Relaxed structures: F-43m LuNiSb(110) on P42/mnm SnO2(110)

3 cells of LuNiSb(110) on 4 of SnO2(110), with [001] along [001]; the film is strained by +3.4% and +2.2% in the plane and −1.8% along its normal. The learned potential PET-MAD placed the film on the substrate, for up to three pairs of terminations. DFT then relaxed up to 6 Å on each side of the interface, with the rest of the substrate held and the rest of the film rigid, and the same atoms of each slab alone.

The interface (33 Lu, 33 Ni, 96 O, 33 Sb and 48 Sn atoms), relaxed in r2SCAN+rVV10:
243
Lattice="6.4097 0 0 0 13.4405 0 0 0 56" pbc="T T F"
O 3.204 0 6.661
O 6.409 0 6.661
O 3.204 6.721 6.661
O 6.409 6.721 6.661
O 1.602 2.111 7.834
O 4.807 2.111 7.834
O 1.602 4.6 7.831
O 4.806 4.6 7.831
Sn 1.602 6.716 7.826
Sn 4.807 6.716 7.826
O 1.602 8.831 7.834
O 4.807 8.831 7.834
O 1.602 11.32 7.831
O 4.806 11.32 7.831
Sn 1.602 13.437 7.826
Sn 4.807 13.437 7.826
Sn 3.204 3.356 8.097
Sn 6.409 3.356 8.097
Sn 3.204 10.076 8.097
Sn 6.409 10.076 8.097
O 0.001 6.716 9.274
O 3.206 6.716 9.274
O 0.001 13.437 9.274
O 3.206 13.437 9.274
O -0.001 3.359 10.09
O 3.204 3.359 10.09
O -0.001 10.08 10.09
O 3.204 10.08 10.09
Sn 0 6.718 11.32
Sn 3.205 6.718 11.32
Sn 0 13.438 11.32
Sn 3.205 13.438 11.32
O 1.603 1.313 11.367
O 4.807 1.313 11.367
Sn 1.602 3.358 11.41
Sn 4.807 3.358 11.41
O 1.602 5.403 11.368
O 4.807 5.403 11.368
O 1.603 8.033 11.367
O 4.807 8.033 11.367
Sn 1.602 10.078 11.41
Sn 4.807 10.078 11.41
O 1.602 12.123 11.368
O 4.807 12.123 11.368
O 0 3.36 12.666
O 3.205 3.36 12.666
O 0 10.08 12.666
O 3.205 10.08 12.666
O 0 0 13.414
O 3.205 0 13.414
O 0 6.72 13.414
O 3.205 6.72 13.414
Sn 1.602 0 14.72
Sn 4.807 0 14.72
O 1.602 2.054 14.72
O 4.807 2.054 14.72
Sn 0 3.36 14.72
Sn 3.205 3.36 14.72
O 1.602 4.666 14.72
O 4.807 4.666 14.72
Sn 1.602 6.72 14.72
Sn 4.807 6.72 14.72
O 1.602 8.774 14.72
O 4.807 8.774 14.72
Sn 0 10.08 14.72
Sn 3.205 10.08 14.72
O 1.602 11.386 14.72
O 4.807 11.386 14.72
O 0 0 16.026
O 3.205 0 16.026
O 0 6.72 16.026
O 3.205 6.72 16.026
O 0 3.36 16.774
O 3.205 3.36 16.774
O 0 10.08 16.774
O 3.205 10.08 16.774
Sn 0 0 18.08
Sn 3.205 0 18.08
O 1.602 1.306 18.08
O 4.807 1.306 18.08
Sn 1.602 3.36 18.08
Sn 4.807 3.36 18.08
O 1.602 5.414 18.08
O 4.807 5.414 18.08
Sn 0 6.72 18.08
Sn 3.205 6.72 18.08
O 1.602 8.026 18.08
O 4.807 8.026 18.08
Sn 1.602 10.08 18.08
Sn 4.807 10.08 18.08
O 1.602 12.134 18.08
O 4.807 12.134 18.08
O 0 3.36 19.387
O 3.205 3.36 19.387
O 0 10.08 19.387
O 3.205 10.08 19.387
O 0 0 20.134
O 3.205 0 20.134
O 0 6.72 20.134
O 3.205 6.72 20.134
Sn 1.596 0.003 21.442
O 1.606 2.051 21.423
Sn 0.011 3.362 21.411
Sn 3.199 3.366 21.428
O 1.603 4.671 21.441
Sn 4.772 6.719 21.438
O 1.606 8.764 21.416
Sn 0.014 10.071 21.406
Sn 3.197 10.07 21.422
O 1.606 11.393 21.431
Sn 4.818 13.439 21.421
O 4.809 2.058 21.495
O 4.811 4.657 21.472
Sn 1.643 6.719 21.475
O 4.811 8.78 21.462
O 4.811 11.379 21.509
O 3.228 0.014 22.735
O 6.385 6.718 22.713
O 6.396 0.023 22.787
O 3.235 6.718 22.859
O 0.05 3.353 23.469
O 3.167 3.38 23.493
O 0.069 10.023 23.452
O 3.155 10.012 23.479
Sn 4.824 3.254 24.623
Sn 4.831 10.139 24.58
O 1.633 1.358 24.701
Sn 6.4 6.707 24.668
O 1.614 12.047 24.669
Sn 3.172 13.399 24.739
Sn 1.579 3.374 24.916
O 1.536 5.404 24.852
O 1.533 8.008 24.864
Sn 1.583 10.036 24.909
O 4.833 12.156 24.899
Sn 0.08 13.426 24.865
O 4.804 1.236 25.117
O 4.904 5.374 25.124
O 4.905 8.045 25.119
Sn 3.166 6.713 25.307
O 3.348 3.345 26.104
O 6.251 3.375 26.145
O 3.364 10.122 26.08
O 6.251 10.059 26.121
Lu 4.751 4.455 27.39
Lu 4.756 9.041 27.387
Lu 4.597 0.113 27.596
Sb 1.411 0.043 27.728
Ni 2.91 6.756 27.842
Ni 2.915 11.253 27.841
Ni 2.899 2.299 27.889
Sb 1.596 4.585 28.181
Sb 1.613 8.946 28.176
Ni 6.088 0.049 29.838
Sb 4.527 2.298 29.846
Sb 4.538 11.247 29.812
Lu 1.273 2.229 29.933
Ni 6.127 4.516 29.916
Sb 4.512 6.761 29.85
Ni 6.138 9.017 29.904
Lu 1.287 11.303 29.919
Lu 1.204 6.767 30.071
Lu 4.501 0.04 32.016
Lu 4.49 4.525 32.041
Lu 4.495 9.01 32.029
Sb 1.317 0.042 32.073
Ni 2.926 2.277 32.069
Sb 1.312 4.496 32.098
Ni 2.934 6.766 32.09
Sb 1.314 9.036 32.096
Ni 2.928 11.251 32.062
Ni 6.117 0.045 34.207
Lu 1.29 2.284 34.207
Sb 4.517 2.285 34.205
Ni 6.117 4.525 34.207
Lu 1.29 6.765 34.207
Sb 4.517 6.765 34.205
Ni 6.117 9.005 34.207
Lu 1.29 11.245 34.207
Sb 4.517 11.245 34.205
Sb 1.312 0.045 36.356
Lu 4.495 0.044 36.358
Ni 2.913 2.285 36.358
Sb 1.312 4.525 36.356
Lu 4.495 4.525 36.358
Ni 2.913 6.765 36.358
Sb 1.312 9.005 36.356
Lu 4.495 9.005 36.358
Ni 2.913 11.246 36.358
Ni 6.117 0.045 38.51
Lu 1.29 2.284 38.51
Sb 4.517 2.285 38.508
Ni 6.117 4.525 38.51
Lu 1.29 6.765 38.51
Sb 4.517 6.765 38.508
Ni 6.117 9.005 38.51
Lu 1.29 11.245 38.51
Sb 4.517 11.245 38.508
Sb 1.312 0.045 40.659
Lu 4.495 0.044 40.661
Ni 2.913 2.285 40.661
Sb 1.312 4.525 40.659
Lu 4.495 4.525 40.661
Ni 2.913 6.765 40.661
Sb 1.312 9.005 40.659
Lu 4.495 9.005 40.661
Ni 2.913 11.246 40.661
Ni 6.117 0.045 42.812
Lu 1.29 2.284 42.813
Sb 4.517 2.285 42.811
Ni 6.117 4.525 42.812
Lu 1.29 6.765 42.813
Sb 4.517 6.765 42.811
Ni 6.117 9.005 42.812
Lu 1.29 11.245 42.813
Sb 4.517 11.245 42.811
Sb 1.306 0.044 44.956
Lu 4.489 0.045 44.953
Ni 2.917 2.283 44.961
Sb 1.306 4.524 44.956
Lu 4.489 4.525 44.953
Ni 2.917 6.763 44.961
Sb 1.306 9.004 44.956
Lu 4.489 9.005 44.953
Ni 2.917 11.243 44.961
Ni 6.091 0.044 47.109
Lu 1.276 2.282 47.124
Sb 4.527 2.285 47.115
Ni 6.091 4.524 47.109
Lu 1.276 6.763 47.124
Sb 4.527 6.766 47.115
Ni 6.091 9.004 47.109
Lu 1.276 11.243 47.124
Sb 4.527 11.246 47.115
Ni 2.873 2.283 49.096
Ni 2.873 6.763 49.096
Ni 2.873 11.243 49.096
Lu 4.494 0.047 49.244
Lu 4.494 4.527 49.244
Lu 4.494 9.007 49.244
Sb 1.344 0.043 49.337
Sb 1.344 4.523 49.337
Sb 1.344 9.003 49.337

The strained slab of F-43m LuNiSb(110) alone (33 Lu, 33 Ni and 33 Sb atoms), relaxed in r2SCAN+rVV10:
99
Lattice="6.4097 0 0 0 13.4405 0 0 0 35.84" pbc="T T F"
Sb 1.355 0.026 7.095
Sb 1.356 4.506 7.095
Sb 1.356 8.986 7.095
Lu 4.496 0.026 7.231
Lu 4.496 4.506 7.231
Lu 4.496 8.987 7.231
Ni 2.911 2.266 7.379
Ni 2.911 6.746 7.379
Ni 2.911 11.226 7.379
Ni 6.069 0.026 9.335
Lu 1.292 2.266 9.305
Sb 4.552 2.266 9.322
Ni 6.069 4.506 9.334
Lu 1.292 6.746 9.305
Sb 4.552 6.746 9.322
Ni 6.069 8.986 9.334
Lu 1.292 11.226 9.305
Sb 4.552 11.226 9.322
Sb 1.325 0.026 11.47
Lu 4.497 0.026 11.473
Ni 2.936 2.266 11.481
Sb 1.325 4.506 11.47
Lu 4.497 4.506 11.473
Ni 2.936 6.746 11.481
Sb 1.325 8.986 11.47
Lu 4.497 8.986 11.473
Ni 2.936 11.226 11.481
Ni 6.133 0.026 13.619
Lu 1.307 2.266 13.619
Sb 4.533 2.266 13.617
Ni 6.133 4.507 13.619
Lu 1.307 6.746 13.619
Sb 4.533 6.746 13.617
Ni 6.133 8.987 13.619
Lu 1.307 11.226 13.619
Sb 4.533 11.226 13.617
Sb 1.328 0.026 15.769
Lu 4.511 0.026 15.771
Ni 2.929 2.267 15.771
Sb 1.328 4.506 15.769
Lu 4.511 4.506 15.771
Ni 2.929 6.747 15.771
Sb 1.328 8.986 15.769
Lu 4.511 8.986 15.771
Ni 2.929 11.227 15.771
Ni 6.133 0.026 17.922
Lu 1.307 2.266 17.922
Sb 4.533 2.266 17.92
Ni 6.133 4.507 17.922
Lu 1.307 6.746 17.922
Sb 4.533 6.746 17.92
Ni 6.133 8.987 17.922
Lu 1.307 11.226 17.922
Sb 4.533 11.226 17.92
Sb 1.328 0.026 20.072
Lu 4.511 0.026 20.074
Ni 2.929 2.267 20.073
Sb 1.328 4.506 20.072
Lu 4.511 4.506 20.074
Ni 2.929 6.747 20.073
Sb 1.328 8.986 20.072
Lu 4.511 8.986 20.074
Ni 2.929 11.227 20.073
Ni 6.133 0.026 22.225
Lu 1.307 2.266 22.225
Sb 4.533 2.266 22.223
Ni 6.133 4.507 22.225
Lu 1.307 6.746 22.225
Sb 4.533 6.746 22.223
Ni 6.133 8.987 22.225
Lu 1.307 11.226 22.225
Sb 4.533 11.226 22.223
Sb 1.322 0.025 24.369
Lu 4.505 0.026 24.365
Ni 2.933 2.264 24.373
Sb 1.322 4.505 24.369
Lu 4.505 4.506 24.365
Ni 2.933 6.744 24.373
Sb 1.322 8.986 24.369
Lu 4.505 8.987 24.365
Ni 2.933 11.224 24.373
Ni 6.107 0.025 26.521
Lu 1.293 2.264 26.536
Sb 4.543 2.267 26.527
Ni 6.107 4.505 26.521
Lu 1.293 6.744 26.536
Sb 4.543 6.747 26.527
Ni 6.107 8.985 26.521
Lu 1.293 11.224 26.536
Sb 4.543 11.227 26.527
Ni 2.889 2.264 28.509
Ni 2.889 6.745 28.509
Ni 2.889 11.225 28.509
Sb 1.36 0.024 28.75
Lu 4.51 0.028 28.656
Sb 1.36 4.504 28.75
Lu 4.51 4.509 28.656
Sb 1.36 8.984 28.75
Lu 4.51 8.989 28.656
